Relaxed point defects in Sc4SiN3 (P63/mmc)

Each is one defect in a periodic cell, named by the atoms that it adds and removes. Nearby atoms may have rearranged, and its site needn't be the most stable one. Unless it was free, the lattice is the bulk crystal's, which may come from another functional.

O in place of one N atom (N41OSc56Si14), relaxed in r2SCAN:
112
Lattice="-8.0005 -2.7715 0 6.4004 -5.5429 0 0 0 23.7908" pbc="T T T"
N -3.193 -5.554 0
N -0.006 -5.555 0
N 3.214 -5.542 0
N -4.814 -2.772 0
N -1.594 -2.759 0
N 1.592 -2.76 0
O 0 0 0
Sc 1.596 -6.466 1.269
Sc -1.599 -6.433 1.287
Sc -6.371 -3.713 1.287
Sc -3.2 -3.695 1.265
Sc 0.002 -3.692 1.269
Sc 3.202 -3.699 1.269
Sc -1.63 -0.94 1.287
N -0.007 -7.394 2.618
N -4.807 -4.615 2.624
N -1.601 -4.627 2.624
N 1.6 -4.619 2.638
N 4.807 -4.623 2.618
N -3.193 -1.844 2.624
N 0 -1.84 2.618
Sc -3.204 -5.542 3.798
Sc 0.002 -5.544 3.805
Sc 3.2 -5.54 3.805
Sc -4.797 -2.769 3.798
Sc -1.599 -2.775 3.798
Sc 1.598 -2.773 3.805
Sc 0 0 3.794
Si -1.612 -6.474 5.943
Si 1.599 -6.482 5.944
Si -6.401 -3.681 5.943
Si -3.2 -3.695 5.943
Si -0.012 -3.687 5.944
Si 3.214 -3.689 5.944
Si -1.588 -0.93 5.943
Sc -3.2 -5.542 8.1
Sc -0.001 -5.543 8.094
Sc 3.201 -5.543 8.094
Sc -4.8 -2.772 8.1
Sc -1.601 -2.771 8.1
Sc 1.6 -2.771 8.094
Sc 0 0 8.101
N 0 -7.39 9.257
N -4.801 -4.619 9.257
N -1.6 -4.619 9.257
N 1.6 -4.619 9.252
N 4.8 -4.619 9.257
N -3.2 -1.847 9.257
N 0 -1.848 9.257
Sc -1.599 -6.466 10.631
Sc 1.6 -6.466 10.629
Sc -6.4 -3.696 10.631
Sc -3.2 -3.695 10.632
Sc 0 -3.695 10.629
Sc 3.2 -3.695 10.629
Sc -1.601 -0.923 10.631
N -3.2 -5.543 11.896
N 0 -5.543 11.895
N 3.2 -5.543 11.895
N -4.8 -2.771 11.896
N -1.6 -2.772 11.896
N 1.6 -2.772 11.895
N 0 0 11.895
Sc 0.001 -7.391 13.16
Sc -4.8 -4.619 13.162
Sc -1.6 -4.619 13.162
Sc 1.6 -4.619 13.159
Sc 4.8 -4.618 13.16
Sc -3.2 -1.848 13.162
Sc -0.001 -1.848 13.16
N -1.601 -6.466 14.534
N 1.6 -6.467 14.534
N -6.4 -3.695 14.534
N -3.2 -3.695 14.539
N -0.001 -3.695 14.534
N 3.201 -3.695 14.534
N -1.6 -0.924 14.534
Sc -3.2 -5.544 15.697
Sc 0.001 -5.543 15.691
Sc 3.2 -5.542 15.691
Sc -4.801 -2.771 15.697
Sc -1.599 -2.771 15.697
Sc 1.6 -2.772 15.691
Sc 0 0 15.69
Si -0.012 -7.384 17.848
Si -4.814 -4.625 17.847
Si -1.588 -4.628 17.847
Si 1.6 -4.619 17.848
Si 4.801 -4.633 17.848
Si -3.199 -1.833 17.847
Si 0.012 -1.84 17.848
Sc -3.198 -5.541 19.986
Sc -0.001 -5.539 19.992
Sc 3.197 -5.545 19.992
Sc -4.8 -2.774 19.986
Sc -1.603 -2.771 19.986
Sc 1.604 -2.773 19.992
Sc 0 0 19.997
N -1.6 -6.474 21.173
N 1.593 -6.47 21.167
N -6.407 -3.691 21.173
N -3.2 -3.695 21.153
N 0.001 -3.687 21.167
N 3.207 -3.7 21.167
N -1.593 -0.92 21.173
Sc 0.03 -7.374 22.504
Sc -4.802 -4.615 22.522
Sc -1.603 -4.622 22.522
Sc 1.6 -4.619 22.526
Sc 4.771 -4.601 22.504
Sc -0.001 -1.882 22.504
Sc -3.196 -1.848 22.522
